Relaxed surfaces of CaSr2Ga8 (Immm)

Miller indices refer to the conventional cell with roughly a = 4.4 Å, b = 4.4 Å, c = 25.6 Å. A slab's termination, or an adsorbate's site, needn't be the most stable one. Unless it was free, the lattice is the bulk crystal's, which may come from another functional.

A (100) slab (5 Ca, 40 Ga and 10 Sr atoms), relaxed in r2SCAN:
55
Lattice="4.3205 0 0 0 25.609 0 0 0 24.3958" pbc="T T F"
Ga 2.16 6.375 7.642
Ga 2.16 19.234 7.642
Ga 0 5.008 7.745
Ga 0 20.601 7.745
Ga 2.16 1.231 7.791
Ga 0 2.481 7.8
Sr 0 8.783 7.754
Sr 0 16.826 7.754
Ga 0 23.128 7.8
Ga 2.16 24.378 7.791
Ca 2.16 12.805 8.082
Ca 0 0 9.867
Ga 2.16 10.327 9.899
Ga 0 11.544 9.889
Ga 0 14.065 9.889
Ga 2.16 15.282 9.899
Sr 2.16 3.752 9.961
Ga 0 6.335 9.99
Ga 2.16 7.82 9.968
Ga 2.16 17.789 9.968
Ga 0 19.274 9.99
Sr 2.16 21.857 9.961
Ga 2.16 1.211 12.198
Ga 0 2.389 12.198
Ga 0 4.925 12.198
Ga 2.16 6.414 12.198
Sr 0 9.056 12.198
Ca 2.16 12.805 12.198
Sr 0 16.553 12.198
Ga 2.16 19.195 12.198
Ga 0 20.684 12.198
Ga 0 23.22 12.198
Ga 2.16 24.398 12.198
Sr 2.16 3.752 14.435
Ga 0 6.335 14.405
Ga 2.16 7.82 14.428
Ga 2.16 17.789 14.428
Ga 0 19.274 14.405
Sr 2.16 21.857 14.435
Ca 0 0 14.529
Ga 2.16 10.327 14.497
Ga 0 11.544 14.507
Ga 0 14.065 14.507
Ga 2.16 15.282 14.497
Ca 2.16 12.805 16.314
Ga 2.16 1.231 16.605
Ga 0 2.481 16.596
Sr 0 8.783 16.642
Sr 0 16.826 16.642
Ga 0 23.128 16.596
Ga 2.16 24.378 16.605
Ga 0 5.008 16.651
Ga 0 20.601 16.651
Ga 2.16 6.375 16.754
Ga 2.16 19.234 16.754

A (101) slab (6 Ca, 48 Ga and 12 Sr atoms), relaxed in r2SCAN:
66
Lattice="4.3205 0 0 0 26.001 0 0 0 28.6903" pbc="T T F"
Ca 0 0.163 8.102
Sr 0 9.122 8.525
Sr 2.16 22.001 8.492
Ga 2.16 6.724 8.769
Ga 0 19.628 8.79
Ga 0 5.398 9.098
Ga 2.16 18.308 9.141
Ga 0 2.921 9.422
Ga 2.16 1.706 9.505
Ga 2.16 15.836 9.594
Ga 0 14.633 9.704
Ga 0 12.177 10.029
Ga 2.16 25.17 9.983
Ga 2.16 11.02 10.25
Ga 0 23.927 10.165
Ga 2.16 8.525 10.833
Ga 0 21.466 10.811
Ga 0 7.046 11.114
Ga 2.16 20.015 11.126
Sr 2.16 4.48 11.48
Sr 0 17.456 11.544
Ca 0 0.806 12.076
Ca 2.16 13.754 12.068
Sr 2.16 23.123 12.738
Sr 0 10.13 12.775
Ga 2.16 7.485 13.284
Ga 0 20.478 13.294
Ga 0 6.002 13.52
Ga 2.16 18.997 13.544
Ga 0 3.513 13.913
Ga 2.16 16.51 13.988
Ga 2.16 2.373 14.113
Ga 0 15.364 14.212
Ga 2.16 25.971 14.478
Ga 0 12.962 14.578
Ga 0 24.826 14.702
Ga 2.16 11.822 14.777
Ga 0 22.339 15.147
Ga 2.16 9.332 15.17
Ga 0 7.85 15.406
Ga 2.16 20.857 15.396
Sr 2.16 5.205 15.916
Sr 0 18.213 15.952
Ca 0 1.581 16.622
Ca 2.16 14.529 16.614
Sr 2.16 23.88 17.146
Sr 0 10.855 17.21
Ga 2.16 8.289 17.577
Ga 0 21.321 17.564
Ga 0 6.81 17.857
Ga 2.16 19.869 17.879
Ga 0 4.314 18.44
Ga 2.16 17.409 18.525
Ga 2.16 3.158 18.662
Ga 0 16.166 18.707
Ga 2.16 0.702 18.987
Ga 0 25.5 19.096
Ga 0 13.628 19.185
Ga 2.16 12.414 19.268
Ga 0 23.028 19.549
Ga 2.16 9.937 19.592
Ga 0 8.611 19.921
Ga 2.16 21.707 19.9
Sr 2.16 6.213 20.165
Sr 0 19.335 20.198
Ca 2.16 15.172 20.589

A (114) slab (4 Ca, 32 Ga and 8 Sr atoms), relaxed in r2SCAN:
44
Lattice="6.2368 0 0 2.8676 14.2404 0 0 0 25.3214" pbc="T T F"
Ga 4.58 8.816 8.04
Ga 4.875 2.65 8.138
Ga 6.174 12.964 8.098
Sr 7.658 10.039 8.186
Sr 1.552 3.971 8.471
Ga 2.864 7.02 8.485
Ga 6.387 7.008 8.481
Ca 2.899 14.111 8.466
Ga 4.523 11.237 8.702
Ga 3.101 1.065 8.818
Ga 4.634 5.114 8.885
Ga 2.937 11.731 10.618
Ga 1.559 7.709 10.698
Ga 1.555 1.491 10.761
Ga 3.245 5.737 11.194
Ga 6.132 5.755 11.167
Sr 4.664 8.811 11.231
Ca 6.078 12.831 11.287
Sr 4.686 2.703 11.41
Ga 7.779 10.013 11.722
Ga 2.986 13.931 11.724
Ga 1.578 3.854 11.852
Ga 4.784 6.296 13.469
Ga 4.82 0.137 13.6
Ga 6.243 10.459 13.597
Sr 1.676 7.447 13.912
Ca 3.152 11.56 14.034
Sr 1.698 1.339 14.09
Ga 3.117 4.412 14.127
Ga 6.467 4.395 14.154
Ga 4.803 2.441 14.623
Ga 4.807 8.659 14.561
Ga 6.293 12.659 14.703
Ga 1.729 5.036 16.437
Ga 3.261 9.085 16.503
Ga 4.707 13.153 16.62
Ga 3.499 3.13 16.837
Ga 6.212 3.142 16.841
Sr 4.81 6.179 16.851
Ca 6.331 10.279 16.855
Sr 4.941 0.111 17.135
Ga 7.724 7.5 17.183
Ga 3.056 11.426 17.224
Ga 1.782 1.334 17.282

A (103) slab (3 Ca, 24 Ga and 6 Sr atoms), relaxed in r2SCAN:
33
Lattice="4.3205 0 0 2.1602 14.4733 0 0 0 27.819" pbc="T T F"
Sr 4.32 8.881 7.892
Ga 4.32 12.332 8.699
Ga 2.16 11.189 8.779
Ga 2.16 6.674 8.888
Ga 4.32 5.507 9.609
Ca 2.16 14.389 9.958
Ga 2.16 9.053 10.278
Ga 4.32 3.202 10.655
Ga 4.32 7.713 10.991
Ga 2.16 2.122 11.157
Sr 4.32 11.147 11.707
Sr 2.16 5.356 12.166
Ga 4.32 14.464 12.427
Ga 2.16 8.835 12.937
Ga 2.16 13.427 13.043
Ga 4.32 7.492 13.603
Ca 4.32 2.097 13.909
Ga 2.16 11.175 14.216
Ga 4.32 5.24 14.776
Ga 4.32 9.832 14.882
Ga 2.16 4.203 15.392
Sr 4.32 13.31 15.653
Sr 2.16 7.52 16.112
Ga 2.16 2.071 16.662
Ga 2.16 10.954 16.828
Ga 4.32 0.992 17.164
Ga 4.32 9.614 17.541
Ca 4.32 4.278 17.861
Ga 2.16 13.16 18.21
Ga 4.32 11.993 18.931
Ga 4.32 7.478 19.04
Ga 2.16 6.335 19.12
Sr 2.16 9.785 19.927

A (105) slab (4 Ca, 32 Ga and 8 Sr atoms), relaxed in r2SCAN with the first 16 atoms held:
44
Lattice="4.3205 0 0 2.1602 17.0411 0 0 0 28.8131" pbc="T T F"
Ga 2.16 12.244 11.913
Ga 2.16 5.369 11.964
Sr 2.16 8.755 11.983
Ga 2.16 14.818 12.645
Ga 4.32 11.127 12.894
Sr 2.16 0.149 13.556
Ga 2.16 3.535 13.575
Ga 4.32 13.701 13.626
Ga 4.32 2.648 14.354
Ca 4.32 5.936 14.459
Ga 4.32 9.224 14.565
Ga 2.16 8.337 15.344
Ga 2.16 15.212 15.292
Sr 2.16 11.723 15.363
Ga 4.32 0.745 16.025
Ga 4.32 14.095 16.273
Ca 4.32 0.636 8.014
Ga 4.32 3.79 8.071
Sr 2.16 6.055 8.501
Ga 2.16 2.634 8.621
Ga 2.16 9.521 8.749
Ga 2.16 12.046 9.058
Ga 4.32 8.312 9.471
Ga 2.16 0.545 10.12
Sr 4.32 14.198 10.149
Ga 4.32 10.842 10.238
Ga 2.16 16.691 10.953
Ga 4.32 6.264 11.077
Ca 4.32 3.001 11.162
Sr 2.16 3.12 16.916
Ga 4.32 16.663 17.062
Ga 2.16 6.642 17.307
Ca 4.32 9.045 17.556
Ga 4.32 12.117 17.976
Ga 4.32 5.586 18.127
Ga 4.32 0.859 18.641
Ga 2.16 11.084 18.642
Sr 2.16 14.517 18.825
Ga 4.32 3.354 19.497
Ga 2.16 8.647 19.613
Ga 4.32 16.694 19.862
Ga 2.16 2.143 20.158
Ga 4.32 7.543 20.206
Sr 2.16 5.385 20.703

A (107) slab (4 Ca, 32 Ga and 8 Sr atoms), relaxed in r2SCAN:
44
Lattice="4.3205 0 0 2.1602 20.2925 0 0 0 25.3619" pbc="T T F"
Ga 4.319 14.879 7.843
Ga 4.32 0.537 8.008
Ga 4.319 12.348 8.002
Ga 2.16 6.256 8.057
Ca 2.16 2.826 8.326
Sr 4.32 8.773 8.366
Sr 2.159 17.287 8.367
Ga 4.32 5.241 8.534
Ga 4.32 19.865 8.758
Ga 2.159 11.268 8.857
Ga 2.159 13.928 9.236
Ga 4.319 15.516 10.537
Ga 4.321 3.901 10.649
Ga 2.159 9.577 10.762
Ga 4.32 18.181 10.759
Sr 4.321 0.402 11.277
Ca 2.161 6.347 11.279
Sr 4.32 12.225 11.366
Ga 2.161 3.019 11.52
Ga 4.32 8.91 11.777
Ga 2.159 14.717 11.857
Ga 2.16 17.349 11.998
Ga 4.321 19.103 13.364
Ga 2.162 1.442 13.505
Ga 4.321 7.249 13.585
Ga 2.16 13.141 13.842
Sr 4.321 3.934 13.995
Ca 2.16 9.812 14.083
Sr 4.32 15.757 14.084
Ga 2.161 6.582 14.6
Ga 2.161 18.271 14.603
Ga 4.32 12.258 14.713
Ga 4.322 0.643 14.825
Ga 2.161 2.231 16.126
Ga 2.161 4.892 16.505
Ga 2.161 16.587 16.604
Ga 4.321 10.918 16.828
Sr 4.321 7.386 16.996
Ca 2.161 13.333 17.036
Sr 4.322 19.164 16.995
Ga 2.161 9.904 17.305
Ga 4.322 3.811 17.36
Ga 4.321 15.623 17.354
Ga 4.322 1.28 17.518

A (112) slab (4 Ca, 32 Ga and 8 Sr atoms), relaxed in r2SCAN with the first 15 atoms held:
44
Lattice="6.2368 0 0 -0.1254 13.1782 0 0 0 27.4513" pbc="T T F"
Sr 4.615 9.164 11.643
Ga 1.496 10.477 11.962
Ga 0 6.203 12.525
Ga 3.118 6.238 12.534
Ga 1.622 1.964 13.097
Sr 4.74 3.277 13.417
Ga 1.622 4.425 13.696
Ga 0 11.256 13.755
Ca 3.118 12.441 14.044
Ga 0.125 0.449 14.332
Ga 4.74 7.279 14.391
Sr 1.622 8.427 14.67
Ga 4.74 9.74 14.99
Ga 0.125 5.502 15.562
Ga 3.244 5.466 15.553
Ga -0.06 12.473 7.58
Ca 2.87 0.487 8.087
Ga 5.83 1.492 8.403
Ga 4.582 8.52 8.518
Sr 1.418 9.775 8.527
Ga 4.533 11.11 8.878
Ga 0.123 6.881 9.46
Ga 2.829 6.897 9.467
Ga 4.514 2.76 9.955
Sr 1.417 3.958 10.304
Ga 4.585 5.244 10.424
Ga 2.953 11.938 10.662
Ca 6.077 13.106 11.123
Ga 3.084 1.16 11.239
Ga 1.514 8.034 11.463
Ga 4.849 1.228 16.124
Sr 1.723 2.592 16.286
Ga 4.807 3.693 16.621
Ga 3.188 10.545 16.805
Ca 0.077 11.751 17.064
Ga 3.168 12.922 17.426
Ga 1.68 6.553 17.616
Sr 4.755 7.787 17.762
Ga 1.447 9.108 17.869
Ga 3.438 4.865 18.593
Ga 6.176 4.885 18.629
Ga 1.535 0.726 18.95
Sr 4.797 1.963 19.435
Ga 1.681 3.203 19.46

A (110) slab (4 Ca, 32 Ga and 8 Sr atoms), relaxed in r2SCAN:
44
Lattice="6.2368 0 0 -3.1184 12.8045 0 0 0 27.8635" pbc="T T F"
Sr 1.727 8.881 7.747
Ga -1.247 10.174 7.9
Ga -1.386 7.689 8.065
Ga 3.203 11.416 9.085
Ga 0.412 6.296 9.237
Ga 3.086 6.3 9.254
Ca 0.129 12.631 9.316
Ga 0.258 1.02 9.416
Ga 4.873 4.86 10.462
Sr 1.735 3.639 10.648
Ga 4.852 2.325 10.672
Ga 1.788 10.377 10.896
Ga 1.812 7.851 11.017
Sr -1.348 9.049 11.026
Ga 3.318 1.2 12.275
Ga 3.494 6.342 12.32
Ga 0.145 6.356 12.323
Ga 0.269 11.571 12.42
Ca -2.864 12.754 12.455
Ga 1.844 4.959 13.739
Sr 4.97 3.719 13.792
Ga 1.86 2.419 13.862
Ga -1.233 10.385 14.002
Ga -1.217 7.846 14.124
Sr 1.894 9.086 14.071
Ca 3.492 0.051 15.409
Ga 0.359 1.234 15.443
Ga 0.482 6.448 15.541
Ga 3.37 6.463 15.543
Ga -2.691 11.604 15.589
Sr 1.975 3.755 16.838
Ga -1.185 4.953 16.846
Ga 5.076 2.427 16.967
Sr -1.108 9.166 17.215
Ga 2.012 10.48 17.191
Ga 1.991 7.945 17.401
Ga 0.369 11.784 18.448
Ca 0.498 0.174 18.548
Ga 0.215 6.509 18.627
Ga 3.778 6.505 18.609
Ga 3.661 1.389 18.779
Ga 2.013 5.116 19.799
Ga 1.874 2.631 19.964
Sr 5.136 3.924 20.116
